Relaxed structures from a DFT study of these cases:
- Mg on In's site with added H near the interface of amorphous HfO2 on amorphous In2O3
- Mg on In's site near the interface of amorphous HfO2 on amorphous In2O3

They can include metastable forms and reference structures, such as a clean host or a free molecule. Learned potentials proposed many of the starting structures, and made any amorphous part.

A periodic cell (HHf40In51MgO158, charge +2), relaxed in HSE06:
251
Lattice="11 0 0 0 11 0 0 0 26.2338" pbc="T T T"
O 10.845 9.492 0.01
O 10.952 4.478 0.34
Hf 5.662 5.43 0.335
O 9.522 7.187 0.311
Hf 7.716 8.116 0.256
O 5.767 9.445 0.322
In 1.787 5.569 0.458
O 3.917 6.341 0.451
O 0.984 0.84 0.595
In 9.769 0.22 0.677
O 7.678 0.875 0.743
O 2.652 3.61 1.007
O 2.666 9.684 1.125
In 4.123 8.245 1.164
In 5.689 0.321 1.433
In 0.656 2.868 1.458
O 3.738 1.247 1.624
O 6.578 7.039 1.559
O 8.632 9.396 1.687
In 10.773 8.286 1.867
O 9.818 1.922 2.017
In 7.874 2.878 2.046
O 1.526 7.107 1.976
O 5.553 4.607 2.142
In 2.06 0.164 2.473
O 6.063 2.01 2.635
In 4.177 3.076 2.675
O 0.841 4.62 2.863
O 0.285 10.046 3.073
O 8.16 4.728 3.165
O 4.304 7.497 3.213
O 1.219 1.88 3.365
In 6.301 6.143 3.43
In 7.587 9.388 3.431
O 5.665 10.264 3.383
In 10.106 5.38 3.631
In 2.378 6.396 3.67
O 10.053 7.462 3.708
In 10.14 1.492 4.113
O 8.142 2.105 4.126
O 3.382 4.54 4.107
O 7.222 7.7 4.454
O 4.295 2.111 4.649
In 1.509 3.571 4.608
O 2.74 10.571 4.578
In 6.318 1.067 4.654
In 4.255 9.039 4.662
O 10.33 3.468 4.963
In 0.838 9.585 5.03
O 8.001 10.596 5.04
O 2.315 7.98 5.143
In 7.969 3.891 5.237
O 6.176 5.262 5.364
O 1.085 5.593 5.411
In 8.98 7.606 5.603
O 9.117 5.586 5.689
O 10.675 0.42 5.796
In 4.679 3.839 5.804
In 3.229 0.97 6.158
O 6.592 2.678 6.224
O 5.251 0.095 6.366
O 1.774 2.57 6.407
O 4.857 8.257 6.474
O 10.55 8.81 6.478
In 10.644 4.702 6.822
In 2.299 6.658 6.812
In 8.981 10.377 6.86
O 3.938 5.383 7.086
In 5.723 6.521 7.188
O 7.909 8.45 7.242
O 4.144 2.531 7.501
In 0.337 1.55 7.583
O 1.953 10.968 7.667
O 9.826 3.023 7.794
In 5.795 9.595 7.842
In 5.996 1.6 7.902
O 1.322 5.055 8.074
O 7.478 0.042 8.357
O 7.007 5.468 8.443
O 9.658 5.83 8.449
In 2.841 3.765 8.533
O 1.742 7.705 8.458
In 0.589 9.389 8.567
O 10.182 10.991 8.558
In 8.159 7.298 9.018
O 5.919 7.925 9.041
O 4.798 0.105 9.146
O 1.543 2.214 9.378
In 9.177 4.018 9.516
In 0.449 6.375 9.509
In 2.762 0.458 9.641
O 10.096 8.223 9.6
O 6.437 2.506 9.702
In 6.074 4.531 10.041
O 4.02 4.591 9.967
In 8.711 0.384 10.081
O 1.587 9.95 10.406
O 10.812 4.7 10.627
O 9.586 2.153 10.661
In 5.474 1.056 10.973
Mg 5.66 7.874 11.002
O 7.836 7.641 11.121
In 0.572 2.811 11.197
O 7.945 4.412 11.213
O 3.531 1.3 11.421
O 0.837 7.038 11.473
O 5.799 5.951 11.555
In 9.854 8.22 11.679
O 5.629 9.885 11.751
O 9.132 10.215 11.808
O 7.301 1.003 11.858
In 3.801 5.308 11.946
In 2.064 8.651 11.911
O 2.044 4.167 12.002
O 3.806 7.476 12.089
H 4.837 9.851 12.314
In 8.419 2.755 12.459
In 7.643 6.079 12.589
In 0.293 5.421 12.768
O 0.925 1.467 12.853
O 4.704 3.556 13.005
O 10.292 3.639 13.041
In 2.963 2.438 13.141
O 9.553 6.788 13.223
O 0.252 9.014 13.202
In 7.342 10.284 13.169
In 10.453 10.897 13.385
O 3.203 9.393 13.516
O 6.2 8.373 13.698
O 9.235 1.459 14
O 7.197 3.207 14.13
O 3.97 5.796 14.124
Hf 4.229 7.829 14.277
O 1.613 3.771 14.452
O 6.787 5.79 14.453
O 3.698 1.11 14.624
O 0.818 6.358 14.632
O 8.866 9.37 14.557
Hf 0.09 2.564 14.672
Hf 5.451 4.158 14.768
In 2.272 10.576 14.898
O 6.903 0.245 15.032
Hf 10.498 7.93 15.054
O 6.107 8.292 15.142
O 0.468 0.5 15.246
Hf 2.421 5.372 15.517
Hf 7.952 2.109 15.66
O 9.613 3.498 15.71
O 1.184 8.864 15.655
O 3.653 3.78 15.962
O 9.166 6.379 16.134
O 3.309 7.22 16.052
Hf 4.913 0.612 16.225
O 3.794 9.838 16.23
O 5.935 2.554 16.261
Hf 7.157 6.708 16.286
Hf 8.161 10.009 16.45
O 9.191 0.736 16.629
O 5.721 5.31 16.63
O 0.884 2.457 16.689
O 9.873 8.908 16.886
Hf 9.362 4.674 17.304
O 7.195 8.409 17.339
Hf 2.365 8.565 17.281
O 1.83 5.037 17.389
O 6.385 10.887 17.448
Hf 0.114 0.808 17.483
O 8.018 3.173 17.538
O 3.604 1.141 17.642
Hf 2.61 3.073 17.674
Hf 6.241 3.976 17.994
O 1.347 10.29 17.989
O 0.825 7.423 18.078
O 7.64 5.625 18.172
O 4.436 3.384 18.576
O 10.639 4.45 18.759
O 8.563 10.123 18.783
Hf 10.22 8.581 18.93
O 1.486 1.623 19.004
Hf 6.566 9.674 19.038
O 10.039 1.555 19.059
O 3.22 9.014 19.139
Hf 1.276 5.791 19.326
Hf 2.918 0.112 19.408
O 5.861 7.869 19.447
O 2.151 3.851 19.631
O 3.204 6.226 19.604
O 9.013 7.285 19.79
O 4.982 10.72 19.873
Hf 0.226 2.92 20.144
O 6.167 4.461 20.061
Hf 7.152 6.404 20.204
Hf 8.946 0.516 20.434
O 10.554 9.965 20.35
Hf 4.121 3.649 20.534
O 0.444 7.484 20.544
Hf 4.043 7.667 20.515
O 7.228 1.771 20.62
O 3.684 1.67 20.79
O 7.207 10.22 21.009
O 0.301 4.91 21.145
O 8.463 5.126 21.248
O 1.981 10.701 21.241
O 9.594 2.432 21.361
Hf 5.638 0.755 21.512
O 5.48 6.61 21.484
Hf 7.468 3.48 21.829
Hf 9.907 6.529 21.834
Hf 0.874 9.083 21.79
O 1.109 2.45 21.977
O 3.204 4.675 21.982
O 7.817 7.538 22.001
O 2.779 8.063 22.039
O 5.393 2.839 22.127
O 9.283 0.102 22.398
O 10.012 8.5 22.65
O 4.276 10.93 22.743
Hf 2.493 1.064 22.817
Hf 8.027 9.529 22.887
Hf 1.327 4.428 22.972
O 0.715 6.477 23.092
O 6.46 4.777 23.184
Hf 10.224 1.748 23.3
Hf 6.43 6.804 23.36
O 6.786 0.299 23.544
O 8.21 2.786 23.542
Hf 4.442 4.373 23.622
O 6.121 8.836 23.591
O 0.821 0.567 23.811
O 3.015 2.796 23.82
O 10.766 3.624 23.946
O 9.315 6.226 23.905
O 4.517 6.42 23.912
O 1.153 9.016 23.859
Hf 2.596 7.286 24.008
O 2.477 5.194 24.49
Hf 5.011 10.296 24.542
Hf 10.448 7.854 24.705
O 8.545 8.962 24.788
O 3.132 0.422 24.869
O 3.498 8.882 24.994
O 9.352 1.128 25.058
Hf 7.407 1.738 25.108
In 9.389 4.634 25.254
O 6.884 6.573 25.363
O 4.985 3.841 25.506
O 5.464 1.087 25.607
O 1.225 7.268 25.578
Hf 1.72 10.147 25.553
In 3.54 2.227 25.889
O 7.79 3.619 26.215

A periodic cell (HHf40In51MgO158, charge +1, net moment 1 μB), relaxed in HSE06:
251
Lattice="11 0 0 0 11 0 0 0 26.2338" pbc="T T T"
O 10.869 9.515 0.037
O 9.507 7.183 0.302
Hf 7.705 8.136 0.252
O 5.782 9.479 0.305
O 10.979 4.553 0.423
Hf 5.554 5.534 0.351
O 3.849 6.474 0.527
In 9.819 0.25 0.638
O 1.044 0.872 0.576
In 1.772 5.69 0.608
O 7.732 0.866 0.742
O 2.707 3.691 1.002
O 2.732 9.733 1.113
In 5.728 0.369 1.408
In 0.759 2.908 1.421
In 4.214 8.327 1.371
O 3.786 1.309 1.618
O 6.504 7.143 1.632
O 8.646 9.348 1.701
O 9.903 1.974 1.919
In 10.723 8.349 1.915
In 7.949 2.876 2.042
O 5.57 4.639 2.124
O 1.499 7.256 2.078
In 2.114 0.188 2.463
O 6.124 2.048 2.633
In 4.207 3.102 2.709
O 1.017 4.778 2.91
O 8.291 4.728 3.016
O 0.227 10.18 3.086
O 1.359 1.979 3.301
O 5.652 10.249 3.274
In 6.574 5.933 3.44
O 4.193 7.612 3.353
In 7.48 9.243 3.364
In 10.167 5.344 3.621
In 2.359 6.482 3.788
O 10.072 7.45 3.755
In 10.291 1.474 3.946
O 8.263 2.046 4.114
O 3.498 4.543 4.182
O 7.208 7.591 4.46
O 2.692 10.594 4.512
In 6.364 1 4.567
O 4.375 2.05 4.657
In 1.589 3.637 4.663
O 10.451 3.451 4.798
In 4.227 9.089 4.841
In 0.815 9.614 5.039
O 7.924 10.477 4.953
O 2.239 8.065 5.302
O 6.42 5.052 5.419
In 8.313 3.608 5.538
O 1.292 5.609 5.584
In 8.985 7.538 5.622
O 10.731 0.486 5.696
O 9.238 5.51 5.682
In 4.811 3.76 5.82
In 3.23 0.908 6.123
O 6.698 2.434 6.218
O 5.119 10.733 6.182
O 1.851 2.574 6.433
O 10.404 8.9 6.478
O 4.646 7.948 6.594
In 9.031 10.553 6.662
In 10.763 4.962 7.014
In 2.622 6.726 6.978
In 6.025 6.386 7.142
O 4.185 5.233 7.242
O 7.623 7.906 7.157
In 0.359 1.605 7.525
O 4.232 2.359 7.471
O 9.652 3.133 7.458
O 1.941 10.915 7.595
In 6.03 1.368 7.838
In 5.768 9.345 7.827
O 7.459 10.798 8.059
O 1.549 5.015 8.155
O 10.102 6.47 8.332
O 10.197 0.099 8.376
In 2.956 3.607 8.523
O 7.294 5.176 8.594
O 1.787 7.668 8.636
In 0.422 9.242 8.564
O 4.784 10.954 9.03
In 8.273 7.207 9.057
O 5.942 7.697 9.083
O 1.513 2.164 9.364
In 8.684 3.518 9.356
In 2.702 0.353 9.566
O 6.624 2.422 9.563
In 0.668 6.024 9.746
O 9.611 8.88 9.698
O 10.415 4.351 10.049
In 8.779 10.854 9.974
In 6.005 4.543 10.123
H 3.167 7.505 10.085
O 4.027 4.174 10.168
O 1.39 9.987 10.37
O 9.318 1.819 10.642
O 6.76 10.062 10.563
In 5.61 0.93 10.809
O 3.434 7.511 11.022
In 0.37 2.877 11.111
O 7.875 7.315 11.127
Mg 5.8 7.904 11.066
O 3.647 1.126 11.287
O 7.736 4.241 11.337
O 1.642 4.802 11.522
O 0.415 7.167 11.454
O 5.633 5.974 11.619
In 9.619 8.247 11.805
In 3.635 5.384 11.941
In 1.849 8.677 11.882
O 8.852 10.219 12.082
In 8.261 2.573 12.443
O 6.75 1.079 12.457
In 7.552 5.907 12.676
O 1.072 1.712 12.759
O 10.199 3.672 12.874
O 5.718 8.715 12.935
In 3.107 2.18 12.992
In 0.173 5.513 12.966
O 4.439 3.704 13.124
O 0.128 9.035 13.284
O 9.416 6.774 13.383
In 7.06 10.194 13.357
O 3.053 9.14 13.464
In 10.142 10.788 13.671
O 9.251 1.583 14.03
O 3.753 6.219 13.964
O 7.188 3.362 14.205
O 1.515 4.06 14.245
Hf 0.147 2.661 14.547
O 6.556 5.941 14.488
Hf 4.477 8.107 14.545
O 3.678 1.006 14.592
O 8.776 9.377 14.681
Hf 5.422 4.202 14.829
O 0.701 6.447 14.795
In 2.213 10.474 14.781
O 0.483 0.561 15.127
O 6.897 0.324 15.182
Hf 10.407 7.964 15.181
Hf 2.415 5.531 15.481
O 6.201 8.423 15.549
Hf 7.963 2.166 15.674
O 9.675 3.569 15.695
O 1.149 8.896 15.713
O 3.587 3.883 15.895
O 3.83 9.762 16.032
Hf 4.911 0.608 16.224
O 9.088 6.469 16.196
O 3.373 7.218 16.243
O 5.897 2.574 16.288
Hf 7.058 6.832 16.393
O 9.179 0.742 16.609
O 0.96 2.473 16.556
Hf 8.054 10.012 16.562
O 5.702 5.305 16.686
O 9.899 9.052 16.948
Hf 9.347 4.732 17.285
Hf 2.327 8.575 17.313
Hf 0.13 0.864 17.423
O 1.794 5.085 17.369
O 8.028 3.204 17.515
O 6.255 10.76 17.515
O 3.623 1.143 17.625
Hf 2.587 3.162 17.639
O 7.484 8.357 17.688
O 1.403 10.394 17.944
Hf 6.245 3.982 18.036
O 0.763 7.481 18.096
O 7.616 5.615 18.255
O 4.407 3.42 18.564
O 10.619 4.481 18.744
O 8.524 10.264 18.833
O 1.493 1.711 18.942
O 10.069 1.584 19.036
Hf 10.126 8.614 18.954
Hf 6.561 9.665 19.148
O 3.185 9.061 19.156
Hf 1.24 5.838 19.328
Hf 2.911 0.161 19.401
O 5.796 7.868 19.474
O 2.134 3.912 19.626
O 3.159 6.281 19.609
O 9.012 7.276 19.88
O 4.951 10.725 19.939
Hf 0.229 2.964 20.132
O 6.119 4.479 20.096
Hf 7.124 6.421 20.229
O 10.54 9.991 20.341
Hf 8.949 0.583 20.435
Hf 4.09 3.675 20.535
Hf 4.003 7.7 20.541
O 7.212 1.807 20.611
O 0.435 7.521 20.567
O 3.659 1.709 20.796
O 0.282 4.951 21.147
O 7.197 10.255 21.065
O 1.957 10.748 21.236
O 9.6 2.474 21.341
O 8.428 5.153 21.28
Hf 5.635 0.782 21.548
O 5.449 6.648 21.532
Hf 7.437 3.507 21.844
Hf 9.887 6.559 21.845
Hf 0.858 9.124 21.799
O 1.102 2.497 21.982
O 3.194 4.715 21.983
O 7.793 7.582 22.023
O 5.373 2.86 22.145
O 2.75 8.093 22.068
O 9.297 0.138 22.394
O 9.998 8.533 22.662
Hf 2.496 1.103 22.82
O 4.264 10.957 22.755
Hf 8.032 9.569 22.909
Hf 1.317 4.475 22.992
O 0.683 6.501 23.127
O 6.449 4.801 23.2
Hf 10.236 1.79 23.283
Hf 6.437 6.826 23.389
O 6.78 0.323 23.536
O 8.213 2.775 23.511
Hf 4.426 4.416 23.632
O 6.136 8.856 23.637
O 0.83 0.598 23.801
O 3.015 2.835 23.829
O 9.278 6.263 23.922
O 1.127 9.039 23.876
O 10.765 3.661 23.986
O 4.531 6.455 23.989
Hf 2.589 7.317 24.042
O 2.483 5.232 24.484
Hf 5.014 10.321 24.559
Hf 10.446 7.881 24.718
O 8.556 9.006 24.819
O 3.147 0.474 24.883
O 3.486 8.945 24.942
O 9.378 1.129 25.026
Hf 7.449 1.766 25.11
In 9.425 4.711 25.318
O 6.872 6.577 25.413
O 4.985 3.916 25.524
O 5.496 1.138 25.605
O 1.221 7.297 25.605
Hf 1.757 10.168 25.556
In 3.572 2.275 25.895
O 7.881 3.575 26.19

A periodic cell (HHf40In51MgO158), relaxed in HSE06:
251
Lattice="11 0 0 0 11 0 0 0 26.2338" pbc="T T T"
O 10.879 9.504 0.033
Hf 7.714 8.13 0.249
Hf 5.533 5.542 0.345
O 9.512 7.179 0.304
O 5.787 9.479 0.287
O 10.986 4.542 0.409
O 3.836 6.488 0.536
In 9.829 0.24 0.632
O 1.049 0.862 0.57
In 1.766 5.692 0.633
O 7.738 0.847 0.731
O 2.709 3.687 0.998
O 2.747 9.724 1.106
In 5.73 0.371 1.395
In 0.759 2.901 1.421
In 4.243 8.332 1.401
O 3.784 1.305 1.607
O 6.475 7.164 1.626
O 8.651 9.341 1.698
O 9.9 1.964 1.911
In 10.721 8.35 1.926
In 7.95 2.882 2.037
O 5.563 4.651 2.118
O 1.497 7.261 2.092
In 2.114 0.179 2.458
O 6.12 2.055 2.611
In 4.2 3.109 2.697
O 1.013 4.776 2.893
O 8.293 4.755 2.965
O 0.226 10.177 3.092
O 5.657 10.249 3.245
O 1.355 1.973 3.294
In 6.577 5.941 3.435
O 4.193 7.628 3.382
In 7.488 9.257 3.368
In 10.163 5.339 3.617
In 2.355 6.495 3.807
O 10.07 7.442 3.755
In 10.277 1.466 3.942
O 8.251 2.067 4.099
O 3.484 4.563 4.17
O 7.219 7.598 4.453
O 2.684 10.6 4.507
In 6.346 1.009 4.557
O 4.358 2.079 4.634
In 1.581 3.637 4.657
O 10.443 3.447 4.766
In 4.231 9.107 4.872
O 7.93 10.503 4.94
In 0.816 9.634 5.065
O 2.238 8.074 5.322
O 6.421 5.072 5.412
In 8.321 3.6 5.557
O 1.28 5.608 5.582
In 8.99 7.527 5.627
O 10.701 0.482 5.696
O 9.246 5.499 5.681
In 4.803 3.792 5.803
In 3.22 0.926 6.115
O 5.11 10.768 6.133
O 6.684 2.449 6.197
O 1.816 2.562 6.421
O 10.397 8.898 6.48
O 4.653 7.994 6.634
In 9.003 10.534 6.679
In 10.766 4.958 7.032
In 2.614 6.739 6.994
O 4.185 5.266 7.226
In 6.027 6.408 7.159
O 7.643 7.904 7.164
O 4.218 2.403 7.435
O 9.643 3.128 7.435
In 0.337 1.579 7.531
O 1.902 10.911 7.571
In 6.007 1.39 7.814
In 5.753 9.359 7.917
O 7.414 10.797 8.045
O 1.565 5.025 8.154
O 10.117 6.472 8.339
O 10.145 0.093 8.398
In 2.959 3.611 8.541
O 7.308 5.169 8.59
O 1.773 7.679 8.644
In 0.384 9.24 8.591
O 4.716 10.985 8.932
In 8.281 7.19 9.071
O 5.962 7.655 9.093
O 1.519 2.158 9.356
In 8.678 3.488 9.35
In 2.683 0.338 9.549
O 6.622 2.429 9.534
O 9.586 8.87 9.711
In 0.679 6.019 9.76
O 10.442 4.316 9.996
In 8.658 10.805 10.017
In 6.024 4.559 10.139
H 3.163 7.487 10.104
O 4.041 4.199 10.167
O 1.39 9.976 10.381
O 9.295 1.81 10.632
In 5.648 0.836 10.751
O 6.726 10.047 10.751
O 3.42 7.499 11.043
In 0.363 2.858 11.107
Mg 5.907 7.995 11.083
O 3.68 1.076 11.249
O 7.913 7.315 11.152
O 7.763 4.274 11.33
O 1.657 4.821 11.521
O 0.412 7.173 11.455
O 5.655 6.004 11.633
In 9.64 8.264 11.836
In 1.858 8.673 11.903
In 3.658 5.402 11.95
O 8.976 10.266 12.118
In 8.268 2.599 12.432
O 6.679 1.233 12.469
In 7.564 5.923 12.701
O 1.128 1.745 12.753
In 3.178 2.135 12.94
O 10.22 3.671 12.855
In 0.193 5.513 12.974
O 5.78 8.649 13.046
O 4.444 3.704 13.118
In 7.04 10.268 13.097
O 0.168 9.024 13.321
O 9.444 6.763 13.404
O 3.093 9.074 13.486
In 10.134 10.765 13.755
O 9.265 1.6 14.017
O 3.854 6.154 14.036
O 7.206 3.437 14.214
O 1.501 4.086 14.271
Hf 0.172 2.655 14.533
O 6.592 5.995 14.531
O 3.693 0.975 14.569
Hf 4.548 8.086 14.599
O 8.792 9.312 14.677
Hf 5.413 4.249 14.817
O 0.753 6.472 14.776
In 2.242 10.435 14.771
O 6.905 0.308 15.123
O 0.52 0.552 15.121
Hf 10.435 7.96 15.186
Hf 2.428 5.528 15.499
Hf 7.957 2.163 15.633
O 9.697 3.567 15.681
O 6.216 8.418 15.717
O 1.18 8.885 15.725
O 3.593 3.87 15.905
O 3.856 9.747 16.032
Hf 4.934 0.592 16.189
O 9.15 6.466 16.237
O 5.901 2.567 16.267
O 3.378 7.202 16.285
Hf 7.105 6.811 16.438
Hf 8.048 9.999 16.501
O 9.174 0.736 16.564
O 0.956 2.45 16.561
O 5.712 5.301 16.701
O 9.965 9.165 16.924
Hf 9.374 4.698 17.279
Hf 2.32 8.553 17.331
Hf 0.128 0.821 17.401
O 1.783 5.069 17.373
O 8.037 3.183 17.493
O 6.259 10.711 17.484
O 3.653 1.138 17.61
Hf 2.592 3.141 17.63
O 7.679 8.334 17.747
O 1.464 10.406 17.917
Hf 6.252 3.955 18.021
O 0.724 7.479 18.1
O 7.633 5.584 18.259
O 4.414 3.406 18.562
O 10.626 4.453 18.757
O 8.511 10.309 18.825
O 1.508 1.693 18.938
Hf 10.023 8.595 18.892
O 10.086 1.56 19.025
Hf 6.58 9.652 19.131
O 3.191 9.051 19.169
Hf 1.23 5.828 19.334
Hf 2.927 0.152 19.376
O 5.817 7.84 19.427
O 2.144 3.898 19.627
O 3.151 6.281 19.596
O 9.022 7.217 19.906
O 4.972 10.713 19.921
Hf 0.247 2.938 20.123
O 6.126 4.454 20.095
Hf 7.13 6.392 20.228
O 10.524 9.935 20.295
Hf 8.962 0.571 20.425
Hf 4.096 3.651 20.529
Hf 4.014 7.688 20.527
O 7.221 1.785 20.609
O 0.446 7.47 20.585
O 3.669 1.687 20.793
O 7.202 10.228 21.06
O 0.289 4.92 21.154
O 1.948 10.733 21.221
O 9.615 2.45 21.334
O 8.43 5.125 21.291
Hf 5.644 0.757 21.54
O 5.461 6.647 21.524
Hf 7.438 3.483 21.842
Hf 9.896 6.531 21.841
Hf 0.854 9.095 21.766
O 1.113 2.472 21.981
O 3.207 4.7 21.978
O 7.798 7.563 22.026
O 5.38 2.835 22.147
O 2.759 8.068 22.057
O 9.319 0.108 22.382
O 10.005 8.508 22.655
O 4.27 10.931 22.743
Hf 2.502 1.075 22.809
Hf 8.042 9.546 22.899
Hf 1.327 4.45 22.991
O 0.683 6.47 23.142
O 6.45 4.783 23.197
Hf 10.247 1.766 23.274
Hf 6.449 6.808 23.391
O 6.79 0.303 23.526
O 8.224 2.755 23.505
Hf 4.429 4.399 23.631
O 6.144 8.837 23.635
O 0.841 0.579 23.804
O 3.018 2.815 23.822
O 9.275 6.247 23.926
O 1.131 9.018 23.859
O 10.774 3.635 23.982
O 4.543 6.439 23.995
Hf 2.593 7.299 24.033
O 2.497 5.215 24.476
Hf 5.021 10.303 24.555
Hf 10.454 7.862 24.713
O 8.564 8.99 24.813
O 3.155 0.456 24.876
O 3.489 8.932 24.923
O 9.386 1.103 25.014
Hf 7.457 1.744 25.102
In 9.431 4.686 25.306
O 6.878 6.563 25.418
O 4.981 3.911 25.529
Hf 1.766 10.145 25.545
O 5.5 1.133 25.588
O 1.231 7.287 25.605
In 3.568 2.262 25.888
O 7.894 3.548 26.176

A periodic cell (Hf40In52O158), relaxed in r2SCAN:
250
Lattice="11 0 0 0 11 0 0 0 26.2338" pbc="T T T"
Hf 7.706 8.147 0.217
O 5.84 9.494 0.215
Hf 5.51 5.551 0.258
O 9.513 7.161 0.256
O 10.938 4.577 0.385
O 1.046 0.855 0.536
O 3.814 6.507 0.475
In 1.75 5.697 0.649
In 9.816 0.238 0.659
O 7.718 0.87 0.729
O 2.687 3.699 0.957
O 2.777 9.725 1.094
In 5.714 0.374 1.375
In 0.729 2.91 1.364
In 4.294 8.332 1.387
O 3.77 1.312 1.568
O 6.419 7.212 1.556
O 8.664 9.368 1.63
O 9.872 2.015 1.889
In 10.735 8.373 1.88
In 7.904 2.926 2.021
O 5.557 4.654 2.023
O 1.532 7.316 2.063
In 2.116 0.195 2.445
O 6.095 2.056 2.611
In 4.201 3.114 2.664
O 0.981 4.804 2.833
O 0.186 10.231 3.018
O 8.174 4.762 3.097
O 5.592 10.2 3.187
O 1.327 1.999 3.254
In 7.496 9.312 3.318
In 6.324 6.055 3.415
O 4.301 7.486 3.363
In 10.116 5.396 3.551
O 10.033 7.502 3.69
In 2.373 6.493 3.758
In 10.257 1.516 3.939
O 8.226 2.079 4.077
O 3.509 4.564 4.115
O 7.136 7.663 4.413
O 2.682 10.619 4.469
In 6.333 1.026 4.59
O 4.355 2.055 4.626
In 1.599 3.648 4.584
O 10.429 3.522 4.817
In 4.242 9.093 4.795
O 7.894 10.521 4.947
In 0.784 9.645 4.999
O 2.248 8.109 5.215
In 8.161 3.764 5.356
O 6.341 5.107 5.372
O 1.316 5.641 5.502
O 9.199 5.598 5.644
In 8.915 7.624 5.556
O 10.722 0.527 5.687
In 4.77 3.752 5.82
In 3.232 0.916 6.116
O 5.117 10.728 6.115
O 6.694 2.484 6.246
O 1.887 2.631 6.378
O 10.367 8.926 6.456
O 4.606 7.952 6.592
In 8.998 10.6 6.679
In 10.789 4.933 6.827
In 2.644 6.778 6.909
In 5.995 6.388 7.148
O 7.573 8 7.126
O 4.142 5.235 7.214
In 0.368 1.713 7.497
O 4.228 2.356 7.494
O 9.796 3.221 7.612
O 1.937 10.962 7.595
In 5.726 9.437 7.772
In 6.079 1.497 7.984
O 1.502 5.052 8.107
O 7.478 10.847 8.223
O 10.225 0.189 8.356
O 1.634 7.74 8.445
In 2.974 3.69 8.516
O 9.839 6.09 8.459
In 0.482 9.431 8.487
O 7.215 5.244 8.631
In 8.209 7.345 9.043
O 5.944 7.77 9.033
O 4.78 10.968 9.07
O 1.524 2.231 9.342
In 9.027 4.095 9.397
In 2.727 0.436 9.578
In 0.647 6.237 9.564
O 9.674 8.877 9.617
O 6.478 2.355 9.804
In 8.873 0.076 9.947
O 4.039 4.377 10.116
In 6.062 4.404 10.191
O 1.41 10.032 10.385
O 9.463 2.034 10.608
O 10.682 4.641 10.574
In 5.481 0.813 10.995
In 5.506 7.922 11.029
In 0.453 2.761 11.143
O 3.48 7.362 11.245
O 7.863 7.477 11.161
O 7.906 4.386 11.317
O 3.509 1.25 11.38
O 0.567 7.113 11.437
O 5.931 9.826 11.614
O 5.728 5.934 11.723
In 9.744 8.29 11.713
In 1.991 8.656 11.807
O 9.005 10.304 11.931
O 1.909 4.225 11.967
In 3.673 5.37 11.976
O 6.911 1.213 12.387
In 8.361 2.672 12.432
In 7.64 6.005 12.695
In 0.188 5.424 12.768
O 0.894 1.457 12.863
In 2.938 2.405 13.061
O 10.24 3.617 13.054
O 4.568 3.685 13.147
O 0.249 9.036 13.238
In 7.222 10.323 13.212
O 9.508 6.829 13.333
In 10.366 10.892 13.449
O 3.162 9.086 13.504
O 6.103 8.519 13.899
O 9.217 1.499 14.066
O 3.809 6.109 14.127
O 7.238 3.379 14.25
O 1.63 3.767 14.452
O 6.667 5.92 14.539
O 3.647 1.024 14.588
O 8.871 9.399 14.595
Hf 0.105 2.561 14.667
O 0.758 6.336 14.668
Hf 5.456 4.199 14.836
Hf 4.25 8.017 14.767
In 2.222 10.479 14.753
O 6.891 0.282 15.136
Hf 10.472 7.933 15.074
O 0.464 0.467 15.266
O 6.309 8.428 15.382
Hf 2.378 5.395 15.517
Hf 7.948 2.112 15.666
O 1.221 8.813 15.685
O 9.665 3.487 15.765
O 3.647 3.829 15.993
O 3.823 9.688 16.095
Hf 4.91 0.619 16.188
O 9.173 6.358 16.184
O 5.892 2.525 16.284
Hf 7.186 6.69 16.386
O 3.345 7.107 16.397
Hf 8.107 9.987 16.465
O 9.167 0.705 16.657
O 0.909 2.421 16.69
O 5.722 5.295 16.722
O 9.875 8.917 16.903
Hf 9.379 4.646 17.339
O 1.745 4.996 17.39
Hf 2.298 8.533 17.383
Hf 0.104 0.782 17.467
O 7.273 8.354 17.488
O 6.281 10.788 17.472
O 3.569 1.056 17.6
O 8.015 3.143 17.556
Hf 2.601 3.075 17.666
Hf 6.245 3.932 18.045
O 0.78 7.393 18.096
O 1.287 10.254 18.059
O 7.66 5.584 18.239
O 4.442 3.283 18.592
O 10.626 4.426 18.813
O 8.55 10.146 18.797
Hf 10.201 8.602 18.941
O 1.497 1.612 19.016
O 10.047 1.555 19.05
Hf 6.556 9.657 19.084
O 3.213 9.014 19.193
Hf 2.923 0.113 19.435
Hf 1.267 5.771 19.35
O 5.832 7.854 19.488
O 2.16 3.846 19.632
O 3.197 6.219 19.599
O 9.029 7.274 19.794
O 4.976 10.73 19.897
O 6.133 4.464 20.083
Hf 0.242 2.901 20.153
Hf 7.148 6.403 20.216
Hf 8.949 0.526 20.424
O 10.537 9.969 20.375
Hf 4.114 3.626 20.543
O 7.224 1.776 20.575
O 0.468 7.487 20.564
Hf 4.038 7.63 20.562
O 3.653 1.664 20.822
O 7.209 10.224 21.019
O 0.324 4.922 21.163
O 8.47 5.123 21.237
O 1.975 10.693 21.25
O 9.592 2.455 21.345
Hf 5.654 0.749 21.541
O 5.483 6.593 21.547
Hf 7.49 3.464 21.81
Hf 9.908 6.532 21.829
Hf 0.883 9.081 21.809
O 1.104 2.454 21.994
O 3.214 4.7 21.966
O 7.825 7.562 21.956
O 5.402 2.825 22.131
O 2.779 8.008 22.084
O 9.289 0.125 22.389
O 10.016 8.517 22.646
O 4.273 10.895 22.716
Hf 2.509 1.058 22.823
Hf 8.039 9.544 22.875
Hf 1.332 4.442 23.006
O 6.501 4.755 23.174
O 0.638 6.461 23.168
Hf 10.243 1.763 23.291
Hf 6.549 6.771 23.389
O 6.788 0.291 23.489
O 8.225 2.751 23.499
Hf 4.468 4.392 23.599
O 6.155 8.803 23.592
O 0.829 0.556 23.796
O 3.019 2.817 23.797
O 9.188 6.266 23.851
O 1.169 9.004 23.861
O 10.761 3.647 23.98
O 4.627 6.405 24.048
Hf 2.644 7.285 24.077
O 2.522 5.215 24.462
Hf 5.043 10.286 24.533
Hf 10.463 7.861 24.697
O 3.157 0.439 24.844
O 8.559 8.989 24.778
O 3.528 8.914 24.931
O 9.379 1.105 25.024
Hf 7.446 1.758 25.103
In 9.38 4.734 25.286
O 6.95 6.523 25.406
O 5.493 1.131 25.549
O 4.989 3.881 25.486
O 1.238 7.289 25.599
Hf 1.776 10.137 25.553
In 3.555 2.262 25.862
O 7.852 3.569 26.154
O 10.873 9.5 26.209
